Relaxed structures: amorphous SiO2/HfO2 with an oxide layer of 75% Ta and 25% C

Each slab has the added oxide between SiO2 below and HfO2 above. Learned potentials melted, quenched and relaxed it. DFT then relaxed only its middle, for up to 12 steps.

A slab (C2Hf24O115Si24Ta6), relaxed in r2SCAN:
171
Lattice="10.5 0 0 0 10.5 0 0 0 30" pbc="T T F"
O 6.931 1.698 5.19
O 6.355 4.455 5.42
O 7.755 9.486 5.414
O 8.863 3.273 5.539
O 6.727 7.056 5.689
Si 7.271 3.165 5.834
O 9.401 7.14 5.777
Si 6.895 0.259 5.992
O 0.881 2.665 6.027
O 5.298 10.439 5.994
O 4.234 6.1 6.104
Si 8.002 7.991 6.076
Si 5.842 5.8 6.235
O 1.516 6.285 6.243
O 3.029 1.208 6.612
O 3.01 3.944 6.634
Si 10.006 3.238 6.676
Si 2.876 5.554 6.828
Si 10.464 6.344 6.783
Si 2.219 2.569 6.946
O 10.113 4.796 7.122
Si 4.367 0.51 7.197
O 7.133 3.147 7.447
O 7.339 0.576 7.55
O 8.03 8.326 7.66
O 6.109 5.636 7.822
O 9.803 2.257 7.995
O 5.075 1.674 8.1
O 10.271 7.116 8.207
O 4.183 9.731 8.159
Si 6.678 1.872 8.317
O 2.779 5.827 8.428
O 1.797 2.549 8.526
Si 8.895 7.682 8.865
Si 0.391 2.208 9.226
Si 6.377 6.45 9.203
O 5.687 7.917 9.151
O 7.976 6.49 9.443
Si 4.353 8.778 9.467
O 6.999 2.221 9.841
Si 2.581 6.218 9.945
O 3.187 7.736 9.955
O 0.678 0.872 10.126
O 9.17 8.733 10.066
O 10.42 3.379 10.22
O 5.846 5.763 10.544
O 1.065 6.243 10.503
O 3.384 5.039 10.758
O 4.453 9.728 10.772
Si 6.929 2.629 11.41
Si 4.825 5.007 11.51
Si 0.881 0.621 11.745
Si 9.242 8.814 11.7
O 8.348 3.281 11.849
Si 9.972 3.331 11.771
O 5.611 3.581 11.77
Si 0.46 6.212 12.02
O 10.37 9.914 12.136
O 2.437 0.184 12.197
O 6.829 1.253 12.185
O 9.803 7.349 12.194
O 7.77 9.254 12.287
Si 3.847 9.751 12.282
O 0.293 2.032 12.408
O 10.388 4.747 12.421
O 4.459 5.813 12.893
O 3.472 8.314 12.945
O 1.747 6.435 12.953
Si 6.841 10.407 13.066
O 5.184 10.156 13.16
Si 3.234 6.788 13.45
O 3.473 3.094 14.012
C 4.496 3.396 14.442
O 7.492 0.187 14.496
O 5.547 3.687 14.863
O 3.162 6.54 15.041
O 8.608 4.059 15.24
O 10.131 1.583 15.708
O 1.206 4.572 15.699
O 8.989 8.611 15.654
O 4.189 0.882 15.808
O 4.84 9.157 15.773
C 4.525 10.281 15.791
Hf 8.788 0.093 16.046
Ta 10.195 3.454 16.002
Hf 7.022 4.941 16.221
O 5.635 6.411 16.337
Ta 2.256 6.044 16.652
O 0.569 6.902 16.939
O 8.308 6.183 16.958
Ta 9.372 7.675 17.227
O 7.477 0.732 17.276
O 3.192 7.562 17.547
Ta 5.209 7.688 17.636
O 6.608 3.933 17.71
O 3.097 4.77 17.711
O 10.008 3.659 17.767
O 6.876 8.594 17.772
O 9.93 9.559 17.794
O 4.642 9.522 18.6
Hf 6.553 10.416 18.81
O 5.563 1.767 19.173
O 9.127 7.624 19.239
O 5.19 6.843 19.259
O 1.434 2.692 19.5
O 1.197 5.297 19.496
O 1.363 10.349 19.457
O 8.448 5.056 19.565
O 1.286 7.895 19.596
O 8.477 2.449 19.664
Hf 6.828 3.755 19.689
Hf 2.903 4.122 19.671
Hf 2.988 9.12 19.722
O 8.404 10.112 19.721
Hf 10.091 3.911 19.837
Ta 10.173 9.323 19.779
O 4.871 4.305 20.054
O 3.327 0.22 20.907
O 6.433 0.139 20.959
Hf 1.472 1.353 20.987
Hf 4.936 1.505 21.037
Ta 1.286 6.577 21.015
Hf 8.355 6.601 20.978
Hf 8.322 1.137 21.128
O 10.213 0.176 21.24
O 2.974 5.544 21.174
Hf 5.104 6.194 21.152
O 6.814 5.222 21.294
O 3.146 2.72 21.423
O 10.201 5.506 21.378
O 3.125 8.004 21.391
O 6.686 2.618 21.534
O 10.266 2.702 21.507
O 6.679 7.714 21.458
O 10.181 8.031 21.474
O 1.432 1.546 23.143
O 4.934 1.546 23.142
O 8.43 1.54 23.14
O 1.426 6.795 23.141
O 4.932 6.797 23.138
O 8.435 6.79 23.139
O 1.432 4.071 23.331
O 4.931 4.072 23.329
O 8.431 4.066 23.335
O 1.432 9.321 23.332
O 4.931 9.323 23.33
O 8.433 9.317 23.331
Hf 3.181 2.955 23.624
Hf 6.681 2.953 23.625
Hf 10.182 2.952 23.623
Hf 3.18 8.207 23.621
Hf 6.681 8.204 23.619
Hf 10.181 8.201 23.625
Hf 1.432 0.288 24.724
Hf 4.933 0.289 24.723
Hf 8.432 0.286 24.723
Hf 1.431 5.539 24.723
Hf 4.932 5.54 24.72
Hf 8.432 5.538 24.723
O 3.182 1.58 25.094
O 6.682 1.58 25.099
O 10.18 1.578 25.095
O 3.182 4.39 25.149
O 6.679 4.39 25.149
O 10.183 4.387 25.149
O 3.18 6.831 25.091
O 6.681 6.831 25.091
O 10.179 6.828 25.099
O 6.681 9.638 25.146
O 3.183 9.639 25.151
O 10.182 9.637 25.151

A slab (C2Hf24O115Si24Ta6), relaxed in r2SCAN:
171
Lattice="10.5 0 0 0 10.5 0 0 0 30" pbc="T T F"
O 0.493 5.216 5.178
O 2.573 7.153 5.365
O 10.473 7.84 5.62
O 10.097 2.412 5.781
Si 1.056 6.641 5.803
O 5.292 7.533 5.885
O 3.752 9.564 5.917
O 7.954 8.522 6.03
Si 0.107 3.94 6.17
O 7.368 5.939 6.245
Si 3.743 7.962 6.218
O 5.491 1.182 6.384
Si 6.806 7.455 6.501
O 10.063 10.273 6.508
Si 9.496 8.738 6.573
O 2.925 1.389 6.656
Si 4.159 0.345 6.809
O 8.011 1.134 6.917
Si 9.605 1.288 6.889
O 1.523 3.655 6.873
O 6.892 3.44 7.038
O 9.396 4.462 7.107
Si 6.64 1.864 7.315
Si 7.82 4.749 7.271
O 1.114 6.364 7.395
Si 2.595 2.684 7.547
O 3.295 7.754 7.782
O 3.906 3.559 7.866
O 6.683 7.696 8.113
O 9.544 8.254 8.134
O 5.128 5.672 8.334
O 4.412 10.347 8.346
O 10.08 1.79 8.383
Si 2.109 6.927 8.527
O 7.615 5.301 8.789
O 6.284 1.548 8.88
O 2.072 2.208 8.983
Si 4.027 4.717 8.987
Si 6.416 6.373 8.997
O 2.712 5.625 9.268
O 1.213 7.814 9.546
Si 5.273 0.464 9.577
Si 0.595 2.179 9.593
Si 10.093 8.029 9.636
O 0.381 3.608 10.371
O 4.447 4.114 10.414
O 9.415 6.744 10.398
O 6.11 6.72 10.504
O 6.053 9.835 10.463
O 4.249 1.181 10.601
O 9.7 9.289 10.578
O 0.653 1.039 10.718
Si 0.819 4.027 11.904
Si 4.025 4.245 11.975
Si 9.255 6.434 11.997
O 2.393 4.505 12.074
Si 6.167 6.543 12.094
Si 6.257 9.61 12.076
Si 4.084 1.234 12.212
Si 9.389 9.393 12.178
Si 0.959 1.097 12.306
O 10.302 5.229 12.38
O 7.707 6.038 12.422
O 7.842 9.871 12.405
O 2.587 8.079 12.534
O 2.546 0.812 12.617
O 5.005 5.463 12.554
O 5.928 8.084 12.603
O 4.347 2.791 12.652
O 9.594 7.859 12.748
O 5.214 0.174 12.787
O 0.613 2.639 12.768
O 10.447 10.437 12.881
C 2.151 7.885 13.595
O 6.746 3.597 14.592
O 1.712 7.687 14.649
C 7.683 4.088 15.039
O 2.55 2.877 15.129
O 8.658 4.617 15.447
O 7.252 0.238 15.631
O 4.525 0.709 15.741
O 3.666 5.71 15.682
O 4.911 8.324 16.016
O 1.882 10.378 16.28
Ta 2.915 1.424 16.38
O 9.43 1.878 16.351
Ta 2.713 4.252 16.475
Ta 5.749 9.932 16.503
O 1.019 5.16 16.795
Ta 8.687 0.306 16.959
O 10.038 9.598 17.045
Ta 4.247 6.861 17.102
O 1.295 2.759 17.308
O 3.815 2.961 17.328
Hf 9.847 3.712 17.252
O 5.881 5.961 17.395
O 7.267 9.121 17.479
O 2.541 7.728 17.723
O 7.652 3.352 17.75
Hf 1.41 9.52 18.093
O 3.291 5.335 18.225
O 5.211 10.376 18.292
O 2.798 0.844 18.375
O 9.85 5.264 18.631
Hf 1.248 6.132 18.736
O 8.027 0.759 18.755
O 9.894 2.779 18.978
O 5.033 7.703 18.96
O 0.311 7.932 19.013
O 0.399 0.478 19.144
Hf 1.441 2.243 19.283
Hf 6.367 5.992 19.332
Ta 7.009 2.901 19.43
Hf 6.761 9.364 19.431
O 5.386 4.053 19.528
O 7.675 7.489 19.707
O 1.528 4.271 19.757
Hf 4.091 0.615 20.046
O 2.79 9.448 20.001
O 7.747 4.71 20.082
O 5.832 1.556 20.166
O 3.204 2.441 20.439
Hf 3.576 4.511 20.405
O 2.586 6.379 20.44
Hf 9.424 0.788 20.535
Hf 9.698 4.212 20.493
Hf 3.838 7.894 20.62
Hf 9.522 7.951 20.585
O 8.188 9.67 20.75
O 8.227 2.48 20.856
O 5.294 9.491 20.948
O 5.147 6.095 20.999
O 10.391 6.106 21.033
O 0.312 2.395 21.116
O 0.1 9.545 21.147
O 4.165 0.786 22.679
O 9.416 0.783 22.675
O 4.166 4.289 22.681
O 9.417 4.284 22.671
O 4.165 7.785 22.682
O 9.415 7.783 22.672
O 1.446 0.782 22.879
O 6.695 0.782 22.865
O 1.447 4.281 22.875
O 6.696 4.282 22.867
O 1.446 7.784 22.877
O 6.692 7.78 22.873
Hf 0.333 2.532 23.16
Hf 5.581 2.531 23.157
Hf 0.333 6.032 23.157
Hf 5.578 6.03 23.164
Hf 0.332 9.531 23.16
Hf 5.58 9.532 23.159
Hf 2.92 0.782 24.267
Hf 8.166 0.78 24.257
Hf 2.918 4.282 24.268
Hf 8.169 4.279 24.256
Hf 2.918 7.782 24.269
Hf 8.169 7.778 24.258
O 4.216 2.535 24.633
O 9.464 2.534 24.631
O 4.215 6.033 24.643
O 9.464 6.029 24.628
O 4.217 9.534 24.637
O 9.465 9.528 24.631
O 1.773 2.532 24.692
O 7.022 2.53 24.68
O 1.772 6.033 24.688
O 7.023 6.028 24.686
O 1.774 9.533 24.692
O 7.024 9.533 24.681

A slab (C2Hf24O115Si24Ta6), relaxed in r2SCAN:
171
Lattice="10.5 0 0 0 10.5 0 0 0 30" pbc="T T F"
O 1.267 0.123 5.331
O 0.49 7.967 5.435
O 6.557 0.323 5.525
O 2.345 2.781 5.503
O 3.813 0.568 5.643
O 9.202 10.196 5.572
O 9.549 5.747 5.824
O 5.148 8.707 5.932
Si 0.176 9.542 5.903
Si 2.338 1.19 5.96
O 1.743 5.409 5.988
O 7.135 4.186 6.149
O 4.388 4.452 6.216
Si 0.481 6.482 6.221
O 7.004 6.656 6.244
Si 5.132 10.328 6.188
Si 2.765 4.144 6.358
Si 8.097 5.47 6.524
Si 7.849 10.387 6.456
Si 6.256 7.944 6.863
Si 5.749 4.013 7.039
O 7.51 8.94 7.127
O 1.971 1.234 7.544
O 0.181 9.492 7.517
O 5.652 2.505 7.593
O 7.8 0.941 7.718
O 5.297 0.058 7.814
O 0.517 6.892 7.795
O 2.685 3.723 7.928
O 8.501 5.274 8.1
O 5.387 7.601 8.194
Si 6.307 1.23 8.365
O 5.978 4.854 8.43
Si 0.326 8.301 8.585
Si 2.272 2.344 8.674
Si 7.334 5.221 9.243
O 1.693 8.745 9.378
O 3.383 1.678 9.639
O 1.128 2.924 9.658
O 9.733 7.983 9.747
Si 5.503 7.338 9.763
O 6.395 1.268 9.977
O 6.955 6.611 9.986
O 4.239 6.485 10.312
O 7.664 4.177 10.414
O 5.617 8.727 10.588
Si 1.832 9.008 10.974
Si 1.464 3.505 11.147
Si 3.224 1.264 11.208
O 2.354 4.885 11.27
Si 9.593 8.481 11.305
O 2.87 10.19 11.333
O 8.142 9.116 11.369
Si 3.185 6.278 11.543
O 0.366 9.467 11.53
Si 6.138 1.33 11.594
O 2.19 7.565 11.628
O 0.001 3.617 11.764
Si 6.615 8.964 11.849
O 4.6 1.656 11.906
O 2.166 2.255 11.913
Si 7.276 4.088 11.991
O 6.989 2.522 12.257
O 6.081 5.078 12.423
O 6.358 10.451 12.407
O 9.662 7.441 12.561
O 8.474 4.58 12.923
O 4.017 6.407 12.944
O 6.377 7.733 12.877
Si 9.974 4.071 13.196
Si 5.598 6.356 13.31
O 0.401 5.289 13.686
O 3.708 3.873 13.954
O 9.9 2.947 14.34
Ta 10.053 6.893 14.345
C 3.883 2.918 14.577
O 5.948 6.224 14.907
O 4.548 9.342 14.85
O 4.072 1.943 15.184
O 8.675 5.948 15.171
O 10.06 8.457 15.409
O 1.15 6.684 15.539
O 6.163 3.771 15.709
O 2.073 9.689 15.846
O 1.55 3.689 15.858
C 4.335 9.856 15.853
Ta 10.365 2.928 16.185
Ta 7.145 5.458 16.183
O 10.155 1.071 16.32
O 7.401 0.976 16.593
O 8.471 3.619 16.646
Ta 1.119 8.492 16.688
Ta 1.765 5.379 16.941
O 4.384 10.402 16.902
Ta 6.637 2.557 17.057
O 2.76 7.263 17.116
O 3.485 4.624 17.158
O 7.455 6.92 17.343
O 0.003 4.634 17.429
Hf 9.116 0.592 17.988
O 10.191 9.334 17.977
O 6.838 4.559 18.121
O 0.345 6.995 18.165
O 5.154 2.269 18.302
O 10.276 2.372 18.336
Hf 8.843 7.758 18.61
O 2.182 9.35 18.58
O 2.567 2.171 18.695
O 7.779 2.171 18.745
O 7.762 9.52 18.668
Hf 8.96 3.943 18.804
Hf 3.584 0.416 18.952
O 2.114 5.492 18.968
Hf 3.36 7.46 18.983
Hf 3.689 4.005 19.084
O 4.698 8.94 19.181
O 4.739 6.073 19.307
O 8.841 5.863 19.437
O 10.255 0.562 19.971
Hf 6.541 5.568 20.046
Hf 1.038 2.296 20.095
Hf 6.334 2.21 20.234
O 10.444 4.053 20.248
Hf 0.473 6.049 20.158
Hf 0.815 9.406 20.151
Hf 6.403 9.438 20.167
O 5.026 0.627 20.293
O 5.22 3.914 20.393
O 7.178 7.537 20.435
O 9.982 7.898 20.413
O 2.305 0.453 20.612
O 7.698 3.899 20.63
O 2.132 7.541 20.603
O 7.508 0.551 20.745
O 2.481 3.728 20.694
O 1.126 2.252 22.282
O 6.372 2.258 22.287
O 1.118 5.756 22.286
O 6.37 5.752 22.272
O 1.119 9.246 22.288
O 6.373 9.247 22.281
O 3.65 2.25 22.481
O 8.899 2.254 22.476
O 3.644 5.752 22.474
O 8.897 5.754 22.485
O 3.647 9.25 22.475
O 8.898 9.255 22.488
Hf 2.535 0.5 22.767
Hf 7.786 0.504 22.771
Hf 2.534 4.001 22.765
Hf 7.783 4.005 22.766
Hf 2.529 7.501 22.769
Hf 7.785 7.503 22.766
Hf 5.119 2.251 23.87
Hf 10.37 2.254 23.864
Hf 5.12 5.751 23.857
Hf 10.368 5.753 23.873
Hf 5.119 9.248 23.863
Hf 10.37 9.252 23.875
O 1.163 0.503 24.238
O 6.412 0.501 24.239
O 1.163 4.005 24.238
O 6.413 4.008 24.238
O 1.162 7.504 24.247
O 6.412 7.498 24.234
O 3.972 0.499 24.294
O 9.223 0.51 24.299
O 3.972 4.003 24.291
O 9.221 4.002 24.295
O 3.971 7.501 24.29
O 9.22 7.504 24.3

A slab (C2Hf24O115Si24Ta6), relaxed in r2SCAN:
171
Lattice="10.5 0 0 0 10.5 0 0 0 30" pbc="T T F"
O 7.506 3.908 5.179
O 5.923 6.235 5.369
O 10.264 2.8 5.457
Si 6.281 4.722 5.941
Si 8.931 3.667 5.966
O 4.933 3.802 6.013
O 3.517 6.931 5.998
O 5.306 8.948 6.011
O 1.143 0.468 6.087
O 2.437 2.69 6.093
Si 5.055 7.336 6.235
O 4.754 1.205 6.305
O 9.44 5.187 6.275
Si 0.943 2.064 6.372
O 1.452 8.335 6.493
Si 3.985 2.627 6.642
O 1.377 5.684 6.818
Si 2.263 7.018 7.001
Si 4.836 10.209 6.97
Si 1.723 9.815 7.072
O 8.547 2.899 7.348
O 6.855 5.044 7.43
O 3.308 9.922 7.397
Si 10.419 5.594 7.497
O 5.298 7.05 7.822
O 0.447 2.175 7.942
O 3.798 2.827 8.246
O 10.167 6.987 8.273
O 8.552 9.659 8.271
O 5.816 10.239 8.275
Si 6.586 6.3 8.414
Si 9.658 3 8.527
O 7.691 7.498 8.479
O 1.031 9.946 8.493
O 2.628 7.058 8.582
O 10.247 4.505 8.679
Si 9.121 8.145 8.741
Si 7.188 10.079 9.135
O 2.509 4.538 9.68
O 7.448 1.009 9.811
Si 3.571 3.304 9.789
Si 2.627 6.152 9.916
O 9.112 2.868 10.006
O 6.482 5.837 9.95
Si 0.389 9.844 9.957
O 9.893 8.563 10.104
O 7.09 9.092 10.447
O 10.038 0.598 10.458
O 4.895 3.913 10.505
O 4.044 6.432 10.631
Si 8.709 1.486 10.708
O 3.129 2.125 10.864
Si 5.275 5.428 10.94
O 1.441 6.622 10.911
O 1.645 9.66 10.924
Si 7.399 8.591 11.952
O 8.324 7.245 12.112
O 8.377 1.692 12.232
Si 3.361 1.739 12.441
O 5.618 5.597 12.502
Si 1.588 6.664 12.52
Si 1.699 9.681 12.52
O 5.937 8.226 12.568
O 5.001 1.822 12.772
O 2.87 0.251 12.854
O 8.166 9.682 12.882
O 2.582 5.484 13.008
O 2.012 8.158 12.985
O 0.31 10.139 13.198
O 8.261 4.537 13.307
O 0.256 6.048 13.287
O 0.006 3.177 13.379
O 2.703 2.804 13.457
Si 5.697 6.902 13.485
Ta 8.705 6.241 13.726
Hf 8.62 2.651 13.924
Ta 1.452 4.157 13.907
Si 9.395 9.816 13.94
C 5.44 1.86 14.021
O 6.569 2.334 14.255
O 7.006 6.722 14.427
O 4.418 7.088 14.433
O 9.55 8.307 14.603
O 4.677 1.432 14.938
O 9.14 0.581 14.958
O 5.632 9.216 15.485
O 9.367 5.927 15.57
O 1.961 7.715 15.628
O 1.183 4.419 15.69
O 8.81 3.115 15.911
Ta 3.812 8.143 15.922
Ta 0.164 7.465 16.129
C 6.523 9.527 16.351
O 6.849 0.287 16.485
Hf 4.705 1.15 17
O 2.919 1.972 17.046
Hf 9.963 4.405 16.995
O 3.606 9.74 16.973
Hf 9.009 1.199 17.122
O 6.998 8.657 17.139
O 10.42 8.945 17.151
O 0.214 2.465 17.416
O 4.1 7.261 17.442
O 0.247 6.294 17.563
O 5.616 2.642 17.799
O 8.049 2.301 18.3
Ta 1.907 2.59 18.503
O 8.855 10.242 18.607
O 8.62 4.774 18.651
O 5.306 10.393 18.746
O 1.802 4.409 18.78
O 5.558 5.046 18.758
Ta 6.821 3.632 18.998
Hf 3.809 8.732 18.987
O 1.85 9.405 19.091
Hf 7.155 9.182 19.219
Hf 10.332 8.796 19.263
O 0.759 1.728 19.723
O 3.31 1.714 19.727
O 8.484 7.764 19.678
O 5.619 7.876 19.709
O 3.23 7.056 19.978
O 0.313 7.046 20.157
O 6.296 2.578 20.433
Hf 1.796 5.662 20.435
Hf 8.99 5.869 20.394
Hf 5.093 6.01 20.394
Hf 5.212 0.936 20.549
Hf 1.815 0.337 20.571
O 7.083 5.056 20.81
O 0.094 9.823 20.948
O 3.69 9.908 20.916
O 6.796 10.159 20.898
O 0.016 4.678 20.96
O 3.568 4.737 20.982
O 1.782 0.691 22.606
O 5.282 0.695 22.606
O 8.783 0.69 22.607
O 1.781 5.938 22.59
O 5.278 5.942 22.589
O 8.784 5.939 22.593
O 1.782 3.408 22.79
O 5.283 3.413 22.793
O 8.786 3.409 22.788
O 1.781 8.663 22.797
O 5.283 8.667 22.8
O 8.781 8.663 22.797
Hf 0.034 4.525 23.072
Hf 3.532 4.524 23.071
Hf 7.035 4.525 23.069
Hf 0.032 9.777 23.089
Hf 3.532 9.777 23.088
Hf 7.033 9.779 23.09
Hf 1.782 1.94 24.188
Hf 5.284 1.943 24.188
Hf 8.784 1.943 24.187
Hf 1.781 7.184 24.179
Hf 5.281 7.185 24.179
Hf 8.781 7.186 24.18
O 0.035 5.889 24.549
O 3.53 5.888 24.547
O 7.03 5.89 24.543
O 0.035 0.643 24.564
O 3.533 0.643 24.563
O 7.033 0.645 24.565
O 0.032 3.087 24.606
O 3.531 3.086 24.604
O 7.035 3.088 24.603
O 0.03 8.331 24.61
O 3.53 8.329 24.608
O 7.032 8.331 24.612

A slab (C2Hf24O115Si24Ta6), relaxed in r2SCAN:
171
Lattice="10.5 0 0 0 10.5 0 0 0 30" pbc="T T F"
O 0.204 5.249 5.33
O 2.096 7.242 5.463
O 9.776 2.42 5.585
O 7.091 1.838 5.73
O 10 7.893 5.686
O 7.37 8.236 5.668
O 4.869 7.239 5.799
O 8.949 10.359 5.794
Si 0.604 6.722 5.95
Si 8.625 1.405 6.216
Si 10.411 3.842 6.167
O 4.255 3.054 6.335
Si 3.409 7.758 6.308
Si 8.78 8.806 6.267
O 3.461 9.398 6.332
Si 6.324 7.329 6.521
Si 5.748 2.313 6.618
O 1.421 3.504 6.75
O 7.015 5.874 6.71
O 5.224 0.851 7.139
O 9.135 4.276 7.08
O 2.651 1.291 7.326
Si 2.862 2.906 7.256
Si 3.783 0.12 7.364
O 6.499 3.457 7.49
Si 7.624 4.631 7.534
O 0.657 6.54 7.568
O 3.221 7.095 7.786
O 8.755 1.414 7.86
O 8.639 8.682 7.915
O 6.136 8.044 7.984
Si 1.826 6.92 8.609
O 3.176 3.6 8.715
O 3.758 9.966 8.825
Si 7.291 8.768 8.874
O 7.843 4.937 9.098
O 7.026 10.352 9.122
Si 8.098 1.067 9.297
O 1.7 8.351 9.391
O 1.894 5.727 9.66
O 7.385 2.403 9.874
Si 2.86 4.5 9.999
Si 2.963 9.188 10.025
Si 7.858 3.895 10.31
O 4.344 5.017 10.343
O 7.526 8.111 10.34
O 9.239 0.668 10.375
O 3.872 8.087 10.842
O 9.265 3.848 11.098
O 2.472 10.28 11.102
O 2.19 3.803 11.269
O 6.8 4.517 11.322
Si 5.273 4.785 11.606
O 0.347 7.1 11.941
Si 9.274 0.467 11.993
Si 7.444 8.419 11.955
Si 4.627 7.759 12.244
O 5.307 6.248 12.34
O 5.896 8.755 12.333
O 8.265 9.757 12.358
O 0.236 10.479 12.424
Si 1.828 0.222 12.529
O 4.826 3.491 12.479
Si 9.332 3.467 12.688
O 2.153 1.77 12.802
O 8.933 1.872 12.768
Si 1.902 3.349 12.79
O 7.92 7.107 12.8
C 0.496 7.388 13.048
O 0.365 3.693 13.175
O 8.324 4.434 13.508
O 3.705 7.771 13.549
O 2.372 9.898 13.774
O 2.865 4.081 13.9
Si 4.452 3.656 14.062
Ta 7.156 5.879 14.139
O 0.657 7.67 14.17
O 5.557 4.813 14.5
O 4.516 2.317 14.99
O 6.693 7.613 15.076
Ta 2.902 8.588 15.121
O 1.529 2.156 15.792
O 7.94 5.531 15.789
C 0.609 2.85 15.916
O 2.654 6.922 15.946
O 4.463 9.253 15.926
O 10.192 3.553 16.03
O 7.069 0.012 16.292
O 1.708 9.644 16.295
Ta 6.269 8.886 16.405
O 6.477 3.122 16.592
O 9.667 0.75 16.929
Ta 4.644 2.283 16.938
O 9.73 8.423 16.89
O 3.801 3.842 17.161
O 5.334 5.928 17.158
Ta 6.882 4.898 17.305
Ta 0.322 9.877 17.47
Hf 7.953 1.678 17.554
Hf 3.25 5.916 17.616
O 3.441 1.26 17.977
O 8.347 3.563 18.159
O 1.157 5.566 18.185
Hf 9.972 6.883 18.175
O 6.4 8.419 18.191
O 6.018 1.452 18.329
O 8.18 5.985 18.328
O 3.376 7.654 18.49
O 0.79 8.452 18.843
O 0.938 0.691 19.007
O 6.254 4.55 19.193
O 8.428 1.168 19.42
O 8.846 8.143 19.542
O 3.286 4.844 19.564
Hf 3.085 1.076 19.936
Hf 8.38 4.569 20.019
Hf 6.914 8.002 20.121
Hf 1.265 4.805 20.182
O 10.114 6.063 20.177
O 4.538 10.147 20.16
Hf 6.362 1.168 20.329
O 10.071 3.469 20.265
Hf 3.534 8.196 20.317
Hf 10.31 1.388 20.482
O 4.623 2.467 20.463
O 5.026 6.853 20.501
Hf 4.957 4.593 20.597
Hf 0.024 8.384 20.684
O 1.916 2.667 20.799
O 2.07 6.685 20.939
O 2.137 9.748 20.915
O 7.094 9.843 20.921
O 7.325 2.973 20.962
O 7.522 6.243 20.969
O 9.836 10.09 21.129
O 0.791 1.161 22.545
O 6.039 1.16 22.546
O 0.79 4.659 22.542
O 6.039 4.66 22.547
O 0.789 8.166 22.544
O 6.04 8.159 22.544
O 3.319 1.164 22.739
O 8.569 1.158 22.744
O 3.318 4.663 22.741
O 8.566 4.657 22.741
O 3.317 8.165 22.736
O 8.567 8.161 22.742
Hf 2.204 2.913 23.027
Hf 7.453 2.907 23.031
Hf 2.204 6.415 23.024
Hf 7.454 6.409 23.029
Hf 2.201 9.915 23.025
Hf 7.453 9.91 23.03
Hf 4.787 1.161 24.131
Hf 10.041 1.159 24.133
Hf 4.79 4.662 24.132
Hf 10.041 4.658 24.128
Hf 4.787 8.163 24.128
Hf 10.04 8.162 24.13
O 0.835 2.913 24.5
O 6.084 2.91 24.504
O 0.836 6.414 24.498
O 6.086 6.414 24.504
O 0.831 9.915 24.5
O 6.078 9.91 24.498
O 3.642 2.914 24.556
O 8.894 2.91 24.558
O 3.644 6.415 24.551
O 8.896 6.409 24.553
O 3.637 9.914 24.555
O 8.889 9.91 24.563
